Relaxed structures from a DFT study of the reaction Si-CH3 + NH3 → Si-NH2 + CH4 of one molecule with one Si-CH3 bond in organosilicate glass (SiCOH) with one methyl group to each Si (modelled as Si22C22O33H66)

They can include metastable forms, forms that only their symmetry keeps from distorting, and reference structures, such as a clean host or a free molecule. Many lattices were held, and may come from another functional. Learned potentials proposed many of the starting structures, and made any amorphous part.

A cell of the film with the gas or its products, at a minimum along the reaction's path (22 C, 69 H, 1 N, 33 O and 22 Si atoms), relaxed in r2SCAN+rVV10:
147
Lattice="11.7805 -0.0868 0.4694 -0.0951 12.0112 -0.5051 0.4679 -0.5009 11.1745" pbc="T T T"
O 0.805 10.76 0.25
H 10.624 1.06 0.455
Si 2.786 5.69 0.512
H 8.146 9.128 0.712
Si 2.356 10.88 0.737
H 5.51 9.309 0.757
O 2.97 7.25 0.907
H 9.783 11.748 0.855
H 4.719 2.527 0.988
C 8.992 8.512 1.034
O 7.319 3.026 1.183
H 5.791 7.629 1.223
H 7.032 11.496 1.265
H 2.62 1.318 1.392
H 8.58 7.613 1.503
C 5.364 8.581 1.562
H 2.398 3.61 1.745
H 9.543 9.074 1.788
O 2.679 9.694 1.799
H 0.45 1.165 1.89
C 2.874 0.468 2.027
H 10.215 4.162 1.969
C 2.529 4.66 2.016
Si 3.569 8.333 1.97
H 3.958 0.468 2.171
H 6.014 0.744 2.282
H 9.135 5.525 2.278
H 5.946 8.919 2.425
H 0.5 2.846 2.452
C 6.632 -0.083 2.646
C 9.405 4.518 2.612
H 1.647 4.989 2.574
H 5.881 11.172 2.579
Si 7.949 3.374 2.653
H 3.391 4.723 2.69
H 10.735 1.906 2.806
H 2.414 0.602 3.004
C 11.793 1.791 3.056
H 6.192 5.005 3.113
O 8.48 1.961 3.289
H 11.114 8.96 3.273
O 8.981 11.47 3.484
C 6.555 4.108 3.632
H 9.804 4.597 3.632
H 5.712 3.414 3.732
C 3.348 7.755 3.715
Si 7.88 0.555 3.836
H 3.879 6.815 3.9
H 2.289 7.599 3.943
H 9.594 8.412 4.014
C 10.473 9.048 4.157
H 3.41 11.239 4.234
H 3.738 8.501 4.417
H 4.539 0.649 4.521
Si 10.06 10.806 4.517
O 11.436 11.661 4.451
H 6.855 4.396 4.644
H 0.427 5.197 4.612
Si 11.853 1.246 4.803
H 11.032 8.65 5.011
H 7.307 9.174 4.973
O 1.5 1.566 5.069
C 3.959 0.083 5.254
O 7.202 0.847 5.288
H 1.463 10.03 5.323
H 1.611 4.242 5.525
C 1.021 5.164 5.533
H 1.711 6.013 5.517
H 4.562 11.711 5.501
O 10.69 2.089 5.562
H 4.425 5.331 5.706
H 6.33 10.381 5.812
C 6.991 9.521 5.965
O 9.429 10.945 6.02
Si 2.696 1.138 6.083
H 7.939 6.161 6.248
H 2.111 8.726 6.329
C 1.48 9.619 6.339
H 6.414 8.715 6.423
O 5.964 2.842 6.517
Si 7.11 1.717 6.644
O 3.332 2.549 6.561
H 0.459 9.303 6.583
C 4.37 5.161 6.786
Si 8.484 9.998 6.948
O 8.512 2.426 6.994
Si 10.141 2.443 7.046
H 3.395 5.511 7.136
Si 4.573 3.379 7.179
O 10.544 3.987 7.349
H 5.15 5.757 7.266
C 8.013 6.169 7.342
O 2.113 0.349 7.382
Si 11.665 5.155 7.441
O 10.872 6.584 7.409
O 9.351 8.698 7.359
Si 2.068 10.882 7.559
H 8.086 5.132 7.685
H 7.087 6.59 7.745
H 11.012 0.304 7.837
O 6.665 0.708 7.828
Si 9.44 7.175 7.918
H 5.167 8.127 8.018
O 3.612 10.582 8.021
C 10.825 1.28 8.29
O 8.112 10.83 8.308
O 0.668 5.097 8.395
H 1.544 8.011 8.351
H 3.034 7.084 8.621
H 11.774 1.655 8.68
O 4.579 3.119 8.777
O 1.115 10.915 8.87
C 5.425 8.552 8.992
H 10.151 1.128 9.134
C 2.108 7.434 9.086
H 6.515 8.625 9.064
Si 7.161 0.004 9.195
Si 4.616 10.199 9.241
H 1.608 2.782 9.39
H 9.698 3.749 9.374
O 5.756 11.371 9.393
O 9.441 7.225 9.542
Si 1.106 6.009 9.678
H 5.09 7.844 9.757
H 2.375 8.093 9.916
H 1.224 1.161 10.014
O 6.822 3.538 10.094
O 7.87 1.079 10.168
Si 5.205 3.364 10.241
C 1.503 2.175 10.29
O 11.335 8.938 10.262
H 9.883 11.457 10.307
C 9.593 3.454 10.417
O 3.792 10.185 10.623
Si 12.029 10.361 10.629
Si 8.001 2.613 10.748
H 10.474 2.872 10.697
O 1.974 5.09 10.692
Si 10.479 7.638 10.729
H 4.861 1.103 10.827
H 2.458 2.159 10.813
H 0.744 2.621 10.937
O 4.611 4.723 10.903
O 11.545 6.421 10.942
H 9.603 4.38 11.002
N 4.804 2.036 11.223
C 10.771 -0.482 11.563

A cell of the film after the reaction, with the volatile product taken out (21 C, 65 H, 1 N, 33 O and 22 Si atoms), relaxed in r2SCAN+rVV10:
142
Lattice="11.7805 -0.0868 0.4694 -0.0951 12.0112 -0.5051 0.4679 -0.5009 11.1745" pbc="T T T"
O 1.15 5.586 0.073
O 0.966 10.661 0.332
C 10.629 0.229 0.653
H 11.111 1.211 0.682
H 7.99 9.373 0.725
Si 2.55 10.8 0.704
Si 2.619 5.687 0.787
H 2.745 1.229 0.913
H 5.598 8.869 0.986
H 10.237 3.557 1.085
C 8.863 8.83 1.102
O 7.194 2.733 1.235
H 9.311 5.06 1.15
O 2.877 7.245 1.153
H 7.236 11.688 1.166
C 3.144 0.506 1.635
H 4.235 0.576 1.572
H 8.496 7.945 1.631
H 10.274 0.002 1.664
C 9.626 4.191 1.737
H 5.735 7.311 1.808
H 9.368 9.478 1.821
C 5.358 8.336 1.913
O 2.861 9.779 1.931
H 2.573 3.571 2.035
H 0.914 1.76 2.207
Si 3.529 8.312 2.212
C 2.768 4.619 2.279
Si 8.164 3.292 2.429
H 6.074 0.569 2.522
H 10.281 4.563 2.532
H 6.369 10.925 2.52
H 2.842 0.803 2.643
H 3.802 4.681 2.644
C 6.889 -0.148 2.658
H 5.909 8.81 2.731
C 0.239 2.186 2.949
H 0.448 3.256 3.031
H 6.834 5.287 3.016
H 10.994 1.991 3.058
H 2.104 4.919 3.095
H 11.352 9.071 3.103
O 8.678 1.981 3.273
C 7.146 4.374 3.536
O 9.292 11.535 3.465
Si 8.131 0.55 3.814
H 6.245 3.846 3.866
H 9.877 8.477 3.894
C 3.115 7.836 3.951
C 10.763 9.104 4.027
H 2.032 7.762 4.095
H 3.559 6.871 4.214
H 3.462 11.252 4.221
H 7.698 4.664 4.437
H 4.692 0.577 4.525
Si 10.355 10.839 4.49
O 11.73 11.704 4.477
Si 0.331 1.387 4.593
H 3.498 8.579 4.661
H 11.365 8.663 4.829
H 7.584 8.894 4.914
H 4.233 4.925 5.119
H 0.649 4.983 5.114
C 4.129 0.004 5.268
O 7.45 0.771 5.279
O 1.768 1.584 5.311
H 1.534 9.989 5.411
H 6.707 10.349 5.411
H 4.752 11.515 5.418
C 7.239 9.467 5.783
O 10.945 1.963 5.971
H 5.586 5.641 6.011
O 9.696 10.907 5.99
C 1.135 5.003 6.097
C 4.641 5.099 6.119
H 1.792 5.877 6.119
Si 3.004 1.091 6.239
H 1.747 4.101 6.188
H 6.525 8.842 6.329
O 6.301 2.859 6.414
H 7.848 6.55 6.351
C 1.204 9.781 6.433
H 1.33 8.71 6.618
Si 7.266 1.589 6.652
H 3.941 5.737 6.664
O 3.715 2.453 6.751
Si 8.668 9.973 6.843
Si 4.922 3.507 6.995
H 11.913 9.912 6.958
O 8.668 2.093 7.245
H 8.367 5.157 7.308
O 9.512 8.686 7.342
Si 10.263 2.322 7.392
C 8.091 6.213 7.365
O 2.454 0.31 7.565
O 10.466 3.915 7.646
O 6.557 0.611 7.743
O 10.921 6.509 7.709
Si 2.113 10.816 7.65
Si 11.614 5.039 7.856
H 5.306 7.824 7.894
H 7.189 6.296 7.976
Si 9.488 7.217 8.034
O 3.565 10.156 7.992
O 8.169 10.818 8.148
H 1.57 7.724 8.519
H 10.799 0.28 8.637
O 5.062 3.765 8.589
C 10.961 1.353 8.781
H 12.04 1.519 8.879
O 0.413 4.939 8.905
H 2.932 6.647 8.897
C 5.483 8.216 8.9
H 7.749 3.811 8.984
H 6.565 8.312 9.046
O 1.266 11.007 9.021
Si 7.078 -0.167 9.077
Si 4.643 9.839 9.17
O 5.739 11.044 9.202
C 2.07 7.175 9.323
H 2.936 1.619 9.444
O 9.389 7.421 9.645
H 5.12 7.467 9.611
H 10.486 1.641 9.723
H 2.146 2.995 9.932
N 3.006 2.459 10.014
Si 4.463 3.332 10.044
C 8.033 3.749 10.036
H 9.125 3.714 10.088
Si 0.9 5.97 10.08
H 2.443 7.897 10.051
O 7.655 0.883 10.159
Si 0.391 10.522 10.301
O 11.332 9.102 10.353
H 7.706 4.68 10.517
O 3.897 9.808 10.601
O 5.608 2.435 10.769
Si 7.231 2.307 10.853
O 4.206 4.714 10.867
Si 10.393 7.867 10.853
H 10.228 -0.211 11.163
O 11.38 6.614 11.202

A cell of the film after the reaction, with the volatile product taken out (21 C, 65 H, 1 N, 33 O and 22 Si atoms), relaxed in r2SCAN+rVV10:
142
Lattice="11.7805 -0.0868 0.4694 -0.0951 12.0112 -0.5051 0.4679 -0.5009 11.1745" pbc="T T T"
O 1.166 5.572 0.072
O 0.998 10.642 0.331
C 10.654 0.215 0.673
H 11.134 1.198 0.699
H 8.035 9.401 0.734
Si 2.586 10.786 0.689
Si 2.637 5.677 0.782
H 2.762 1.216 0.897
H 5.624 8.802 0.914
H 10.261 3.516 1.061
H 9.362 5.036 1.136
O 2.889 7.236 1.147
C 8.9 8.843 1.106
O 7.212 2.723 1.234
H 7.262 11.683 1.153
H 4.263 0.574 1.539
C 3.174 0.495 1.613
H 8.521 7.962 1.635
H 10.309 -0.014 1.686
C 9.663 4.158 1.718
H 5.748 7.256 1.758
H 9.419 9.48 1.824
C 5.396 8.29 1.855
O 2.916 9.771 1.915
H 2.619 3.562 2.035
C 6.819 11.846 2.141
H 0.939 1.747 2.201
Si 3.572 8.298 2.192
C 2.796 4.614 2.276
Si 8.193 3.281 2.419
H 6.093 0.545 2.517
H 10.326 4.514 2.514
H 6.404 10.902 2.501
H 2.88 0.788 2.625
H 3.826 4.694 2.646
H 5.978 8.764 2.652
C 0.262 2.175 2.941
H 11.018 1.979 3.049
H 0.472 3.245 3.021
H 6.889 5.293 2.991
H 2.123 4.906 3.087
H 11.371 9.057 3.107
O 8.698 1.969 3.266
C 7.194 4.383 3.522
O 9.312 11.527 3.467
Si 8.15 0.538 3.807
H 6.289 3.87 3.865
C 3.181 7.834 3.94
H 9.899 8.466 3.905
C 10.785 9.096 4.032
H 2.1 7.761 4.096
H 3.627 6.871 4.206
H 3.491 11.215 4.251
H 7.755 4.681 4.415
Si 10.377 10.832 4.491
O 11.752 11.697 4.476
H 4.746 0.522 4.561
Si 0.363 1.378 4.585
H 3.572 8.582 4.64
H 11.389 8.659 4.834
H 7.621 8.905 4.891
H 4.22 4.907 5.124
H 0.67 4.978 5.121
C 4.159 -0.033 5.298
O 7.46 0.762 5.266
O 1.814 1.573 5.276
H 1.552 9.939 5.425
H 6.752 10.369 5.37
H 4.76 11.477 5.472
C 7.262 9.48 5.753
O 10.994 1.96 5.979
H 5.597 5.62 5.983
O 9.721 10.898 5.992
C 1.151 5 6.106
C 4.652 5.085 6.113
H 1.806 5.877 6.132
Si 3.027 1.077 6.232
H 1.767 4.101 6.2
H 6.526 8.864 6.278
O 6.323 2.856 6.405
H 7.82 6.552 6.387
C 1.189 9.783 6.446
Si 7.286 1.583 6.639
O 3.74 2.436 6.748
H 3.967 5.73 6.67
H 1.253 8.715 6.672
Si 8.682 9.966 6.835
H 11.91 9.973 6.938
Si 4.942 3.495 6.989
O 8.693 2.085 7.218
H 8.387 5.147 7.298
O 9.512 8.672 7.335
Si 10.286 2.314 7.388
C 8.096 6.197 7.386
O 2.437 0.313 7.552
O 10.479 3.907 7.646
Si 2.112 10.821 7.648
O 6.582 0.612 7.737
O 10.93 6.502 7.713
H 5.319 7.844 7.831
Si 11.624 5.033 7.86
H 7.209 6.251 8.022
Si 9.496 7.208 8.039
O 3.57 10.167 7.975
O 8.183 10.809 8.141
H 1.591 7.696 8.504
H 10.806 0.269 8.635
O 5.087 3.751 8.584
C 10.959 1.342 8.789
C 5.489 8.216 8.845
H 12.034 1.515 8.911
O 0.416 4.929 8.912
H 2.949 6.619 8.891
H 7.768 3.799 8.98
H 6.57 8.306 9.002
O 1.287 11.016 9.03
Si 7.095 -0.173 9.069
Si 4.655 9.836 9.143
O 5.75 11.041 9.185
C 2.089 7.153 9.313
H 2.955 1.615 9.428
H 5.119 7.454 9.54
H 10.461 1.621 9.722
O 9.408 7.422 9.65
H 2.167 2.984 9.937
N 3.029 2.448 10.005
Si 4.484 3.323 10.038
C 8.053 3.736 10.032
H 2.465 7.882 10.034
H 9.145 3.7 10.084
Si 0.916 5.959 10.081
O 7.67 0.871 10.158
O 11.362 9.097 10.345
Si 0.417 10.514 10.308
H 7.727 4.666 10.515
O 3.919 9.79 10.578
O 5.626 2.427 10.767
Si 7.25 2.295 10.851
O 4.222 4.706 10.857
Si 10.419 7.867 10.853
H 10.249 -0.227 11.19
O 11.402 6.613 11.206

A cell of the film after the gas was taken out (22 C, 66 H, 33 O and 22 Si atoms), relaxed in r2SCAN+rVV10:
143
Lattice="11.7805 -0.0868 0.4694 -0.0951 12.0112 -0.5051 0.4679 -0.5009 11.1745" pbc="T T T"
O 1.052 5.587 -0.056
O 0.823 10.791 0.207
C 10.434 0.248 0.463
H 10.88 1.247 0.47
Si 2.523 5.693 0.645
H 7.867 9.339 0.63
Si 2.406 10.841 0.594
H 2.801 1.262 0.905
H 5.462 8.95 0.89
H 10.192 3.61 1.042
O 2.782 7.248 1.012
C 8.755 8.821 1.006
H 7.241 11.715 1.005
O 7.173 2.751 1.128
H 9.279 5.119 1.14
H 10.081 0.032 1.477
C 3.085 0.491 1.627
H 4.178 0.468 1.649
H 8.413 7.935 1.551
C 9.576 4.228 1.704
H 5.629 7.4 1.719
H 9.253 9.489 1.711
C 5.218 8.412 1.812
O 2.669 9.767 1.785
H 2.514 3.576 1.935
H 0.746 1.559 2.012
C 2.669 4.637 2.149
Si 3.386 8.328 2.081
H 6.057 0.606 2.312
Si 8.098 3.324 2.349
H 6.312 10.954 2.318
C 6.855 -0.123 2.478
H 10.218 4.565 2.526
H 3.689 4.738 2.541
H 2.732 0.784 2.618
H 5.735 8.904 2.643
C 0.12 2.081 2.736
H 0.388 3.141 2.728
H 10.861 1.913 2.884
H 1.974 4.931 2.943
H 6.724 5.302 2.881
H 11.243 9.083 3.019
O 8.591 2.015 3.208
C 7.04 4.402 3.422
O 9.215 11.561 3.362
Si 8.046 0.563 3.692
H 6.141 3.865 3.742
C 2.968 7.836 3.815
H 9.752 8.503 3.786
H 1.886 7.731 3.949
C 10.646 9.115 3.937
H 3.438 6.884 4.082
H 3.396 11.198 4.104
H 7.569 4.715 4.328
H 4.652 0.508 4.428
Si 0.249 1.391 4.428
Si 10.25 10.851 4.407
O 11.628 11.709 4.426
H 3.323 8.588 4.529
H 11.231 8.655 4.74
H 7.455 8.87 4.843
H 4.05 4.887 5.014
H 0.515 4.974 4.983
O 7.31 0.743 5.135
O 1.73 1.61 5.05
C 4.047 -0.042 5.155
H 1.333 9.907 5.296
H 6.612 10.367 5.269
H 4.632 11.477 5.352
C 7.109 9.484 5.684
O 10.916 2.047 5.812
H 5.422 5.6 5.882
O 9.563 10.92 5.893
C 1.006 5.016 5.963
C 4.48 5.056 6.006
H 1.661 5.892 5.967
Si 2.88 1.06 6.058
H 1.621 4.117 6.065
H 6.366 8.9 6.235
O 6.174 2.846 6.263
H 7.684 6.585 6.274
C 1.088 9.655 6.333
Si 7.16 1.59 6.497
H 1.351 8.607 6.498
H 3.791 5.69 6.57
O 3.595 2.389 6.654
Si 8.537 9.986 6.747
Si 4.792 3.462 6.868
H 11.784 9.659 6.922
O 8.58 2.118 7.017
Si 10.17 2.35 7.217
H 8.225 5.176 7.196
O 9.38 8.7 7.245
O 2.194 0.257 7.297
C 7.949 6.231 7.277
O 10.343 3.937 7.519
Si 1.945 10.803 7.488
O 6.482 0.638 7.626
O 10.79 6.528 7.574
Si 11.49 5.063 7.726
H 5.136 7.874 7.79
H 7.06 6.304 7.908
Si 9.361 7.227 7.929
O 3.434 10.245 7.863
O 8.043 10.823 8.059
H 10.689 0.279 8.423
H 1.445 7.754 8.424
O 4.957 3.718 8.463
C 10.822 1.35 8.606
H 11.89 1.532 8.767
H 2.813 6.672 8.766
C 5.333 8.284 8.785
H 7.699 3.812 8.868
H 6.418 8.382 8.908
O 1.1 11.019 8.857
Si 6.969 -0.136 8.972
Si 4.5 9.913 9.047
O 5.605 11.11 9.092
H 2.127 2.815 9.161
O 12.07 4.881 9.243
C 1.956 7.191 9.211
H 3.032 1.327 9.466
H 10.291 1.601 9.528
O 9.286 7.42 9.543
H 4.984 7.548 9.517
C 2.84 2.336 9.841
Si 4.391 3.324 9.938
C 7.979 3.765 9.923
H 2.338 7.901 9.947
O 7.56 0.91 10.05
H 9.072 3.728 9.978
Si 0.793 5.974 9.96
O 11.223 9.104 10.261
H 7.654 4.703 10.39
O 3.743 9.884 10.474
Si 12.021 10.477 10.626
O 5.552 2.493 10.72
O 4.12 4.728 10.732
H 2.344 2.257 10.814
Si 7.175 2.337 10.758
Si 10.287 7.865 10.754
H 10.038 -0.239 10.965
O 11.278 6.616 11.101

A cell of the film with the gas or its products, at a minimum along the reaction's path (22 C, 69 H, 1 N, 33 O and 22 Si atoms), relaxed in r2SCAN+rVV10:
147
Lattice="11.0894 -0.0019 -0.0105 -0.0254 12.0279 0.3979 -0.02 0.3939 12.4046" pbc="T T T"
C 5.846 2.115 0.148
H 1.051 1.812 0.275
O 1.312 7.095 0.255
C 0.794 2.845 0.533
O 5.567 4.92 0.525
H 10.876 2.837 0.948
O 6.166 7.438 0.909
Si 6.348 9.069 0.996
O 3.509 3.388 1.142
H 6.191 1.926 1.169
O 3.688 6.659 1.192
Si 5.233 6.224 1.447
H 3.975 9.579 1.374
H 9.102 4.273 1.642
Si 2.113 6.625 1.602
H 10.727 0.197 1.734
H 8.638 2.57 1.712
Si 1.999 3.527 1.753
H 10.088 7.262 1.811
O 7.749 9.359 1.796
C 4.906 9.801 1.907
O 1.679 5.118 1.994
H 4.999 10.889 1.989
H 8.561 6.431 2.132
C 8.532 3.538 2.217
H 7.476 3.82 2.174
H 0.95 11.076 2.206
C 9.314 7.095 2.565
H 1.98 8.816 2.709
H 1.042 0.54 2.774
C 0.358 11.775 2.807
H 4.818 9.395 2.922
H 7.502 12.091 2.867
C 1.804 7.777 3.003
Si 8.545 8.691 3.047
O 1.983 2.775 3.17
C 5.492 5.853 3.234
H 6.165 0.654 3.443
H 9.772 6.577 3.41
H 0.787 7.711 3.397
H 4.899 4.974 3.518
H 6.536 5.654 3.492
O 9.689 9.713 3.535
H 2.494 7.553 3.825
O 10.752 3.228 3.925
Si 9.149 3.419 3.949
H 5.16 6.694 3.853
C 7.032 12.05 3.857
H 6.71 11.017 4.017
O 7.449 8.473 4.244
Si 10.599 10.896 4.167
Si 1.138 2.95 4.632
H 2.105 5.214 4.628
O 8.439 2.178 4.721
Si 8.221 0.574 4.773
O 8.709 4.743 4.793
O 9.651 11.896 5.033
H 4.048 11.945 5.118
O 1.507 1.442 5.216
O 0.572 10.218 5.203
H 3.206 4.038 5.323
C 2.157 4.363 5.316
H 4.607 1.476 5.358
H 10.382 7.467 5.499
C 4.149 0.518 5.633
H 0.133 5.931 5.727
Si 7.31 8.237 5.844
H 4.872 8.06 6.012
Si 8.822 5.647 6.131
C 10.424 6.563 6.117
H 5.401 9.753 6.115
O 7.603 0.229 6.235
O 7.554 6.662 6.196
Si 2.47 0.781 6.336
H 1.913 4.709 6.323
H 1.793 7.865 6.272
C 5.637 8.729 6.42
N -0.017 2.975 6.508
H 10.686 2.035 6.622
O 8.48 9.114 6.557
H 10.291 3.607 6.672
H 4.805 12.041 6.721
Si 0.929 10.112 6.785
H 10.712 6.863 7.128
C 1.922 8.586 7.083
H 2.985 8.835 7.149
O 1.789 11.409 7.242
H 0.639 3.123 7.272
O 8.755 4.643 7.422
H 5.576 8.678 7.513
O 2.562 1.75 7.654
O 10.645 10.121 7.652
H 3.162 6.019 7.845
Si 9.166 9.562 7.949
H 4.501 4.872 7.974
H 1.625 8.104 8.018
O 9.175 1.13 8.17
Si 7.859 12.224 8.227
H 5.992 1.682 8.282
C 3.889 5.584 8.537
C 6.372 0.752 8.721
O 8.248 10.698 8.652
H 4.545 6.391 8.88
O 9.219 8.31 8.956
H 5.552 12.03 9.049
Si 8.909 4.658 9.054
O 0.461 1.519 9.245
Si 2.022 1.96 9.177
O 9.939 5.848 9.444
Si 9.962 1.712 9.477
O 2.091 3.561 9.467
H 6.804 5.824 9.494
O 9.608 3.29 9.554
H 6.574 4.077 9.572
H 3.277 8.634 9.619
H 6.562 0.929 9.784
C 7.262 4.888 9.834
Si 3.047 4.781 9.966
Si 9.941 7.355 10.048
O 0.407 7.813 10.207
H 4.072 1.246 10.306
C 3.016 0.968 10.364
H 2.907 11.931 10.515
C 3.096 8.555 10.695
O 2.119 5.855 10.759
H 7.331 4.931 10.926
C 9.466 0.853 11.029
O 4.145 4.159 10.99
Si 1.714 7.399 11.083
H 2.865 9.558 11.071
H 7.282 9.751 11.115
H 5.548 10.116 11.149
H 4.016 8.217 11.18
H 8.414 1.025 11.278
H 2.68 1.11 11.396
H 9.598 11.8 11.351
H 7.982 7.232 11.536
C 9.056 7.411 11.647
C 6.483 10.2 11.713
H 6.71 11.267 11.815
H 10.068 1.226 11.865
H 6.708 2.667 11.923
H 0.753 3.83 12.015
H 5.306 1.611 12.204
H 9.185 8.374 12.151
H 9.457 6.636 12.308
Si 4.709 3.974 12.505

A cell of the film with the gas or its products, at a minimum along the reaction's path (22 C, 69 H, 1 N, 33 O and 22 Si atoms), relaxed in r2SCAN+rVV10:
147
Lattice="11.0894 -0.0019 -0.0105 -0.0254 12.0279 0.3979 -0.02 0.3939 12.4046" pbc="T T T"
H 0.796 1.862 0.181
C 0.61 2.916 0.409
O 1.117 7.083 0.382
O 5.395 4.93 0.518
H 10.69 2.987 0.812
H 6.086 1.927 1.02
O 6.005 7.434 0.978
O 3.361 3.341 1.063
Si 6.201 9.06 1.123
O 3.526 6.657 1.25
Si 5.074 6.207 1.481
H 3.826 9.522 1.518
Si 1.849 3.507 1.631
H 10.456 0.064 1.745
H 8.995 4.221 1.731
Si 1.963 6.598 1.692
H 8.606 2.496 1.805
H 9.904 7.149 1.811
O 7.609 9.305 1.928
O 1.577 5.062 2.059
C 4.752 9.756 2.056
H 7.38 3.698 2.223
H 8.372 6.33 2.153
H 4.821 10.844 2.152
H 0.685 10.951 2.198
C 8.448 3.463 2.298
H 7.322 0.11 2.462
C 9.146 6.974 2.579
H 0.81 0.441 2.717
C 0.113 11.665 2.803
H 1.888 8.727 2.916
O 1.759 2.648 3.008
C 1.655 7.682 3.144
Si 8.415 8.565 3.132
H 4.673 9.334 3.065
C 5.323 5.782 3.258
H 9.614 6.433 3.405
H 5.955 0.668 3.452
H 4.704 4.917 3.527
H 6.359 5.544 3.518
H 0.62 7.642 3.49
O 9.609 9.522 3.639
C 6.825 12.066 3.847
H 5.02 6.622 3.894
H 2.301 7.386 3.98
H 6.503 11.027 3.975
O 10.606 3.302 4.143
Si 8.993 3.385 4.058
Si 10.414 10.805 4.216
O 7.337 8.326 4.338
Si 1.056 2.915 4.454
Si 8.014 0.518 4.792
H 4.031 1.5 4.806
O 8.317 2.105 4.775
O 8.496 4.708 4.857
H 2.221 4.969 4.862
H 3.564 11.824 5.027
O 9.4 11.766 5.034
H 5.795 3.155 5.212
O 1.087 1.552 5.33
N 1.944 4.094 5.285
O 0.445 10.269 5.277
C 3.757 0.597 5.361
H 10.349 7.335 5.477
H 0.084 5.79 5.789
H 4.608 0.317 5.99
Si 7.235 8.155 5.95
C 10.381 6.458 6.132
H 4.791 7.963 6.148
C 5.658 3.559 6.216
H 5.666 4.65 6.163
Si 8.772 5.558 6.212
H 5.319 9.661 6.204
Si 2.21 0.89 6.314
H 2.044 4.09 6.292
O 7.532 6.611 6.374
H 1.672 7.957 6.399
C 5.559 8.643 6.53
H 4.707 3.207 6.623
O 8.386 9.107 6.593
O 7.314 12.183 6.622
H 6.492 3.228 6.837
Si 0.784 10.194 6.866
H 10.655 6.8 7.135
C 1.817 8.701 7.187
H 2.88 8.955 7.226
O 1.592 11.531 7.316
O 8.768 4.537 7.477
O 2.467 1.904 7.569
H 5.509 8.62 7.625
O 10.507 10.153 7.735
H 2.886 6.18 7.877
H 4.301 5.116 7.974
Si 9.03 9.574 7.999
H 1.536 8.241 8.139
O 8.785 1.235 8.151
Si 7.582 12.196 8.222
H 5.603 1.496 8.315
C 3.654 5.782 8.55
C 6.044 0.573 8.708
O 8.096 10.71 8.674
O 0.17 1.82 8.845
H 4.262 6.623 8.897
Si 1.746 2.14 9.017
O 9.073 8.313 8.997
H 5.279 11.801 8.989
Si 8.727 4.654 9.102
H 6.663 5.963 9.232
Si 9.73 1.764 9.364
O 1.911 3.711 9.4
H 6.324 4.235 9.365
O 9.763 5.83 9.546
C 7.018 5.024 9.672
H 6.22 0.707 9.779
O 9.243 3.264 9.757
H 3.041 8.778 9.784
Si 2.868 4.898 9.959
Si 9.736 7.349 10.119
C 2.538 1.03 10.259
H 3.615 1.22 10.3
O 0.19 7.826 10.341
H 2.367 12.015 10.352
C 9.588 0.662 10.837
H 6.959 5.117 10.761
O 1.968 5.921 10.85
O 3.985 4.226 10.933
C 2.847 8.665 10.854
H 9.855 11.665 10.983
H 8.56 0.631 11.215
Si 1.51 7.444 11.202
H 2.569 9.649 11.248
H 2.13 1.155 11.266
H 3.775 8.357 11.345
H 7.134 9.862 11.255
H 5.393 10.192 11.306
H 7.695 7.319 11.478
H 10.229 1.011 11.652
C 8.767 7.423 11.668
H 6.564 2.719 11.771
H 0.615 3.878 11.878
C 6.327 10.264 11.874
H 6.531 11.33 12.031
H 5.172 1.65 12.053
H 8.922 8.36 12.211
H 9.063 6.602 12.329
C 5.698 2.539 12.418
Si 4.567 3.991 12.43
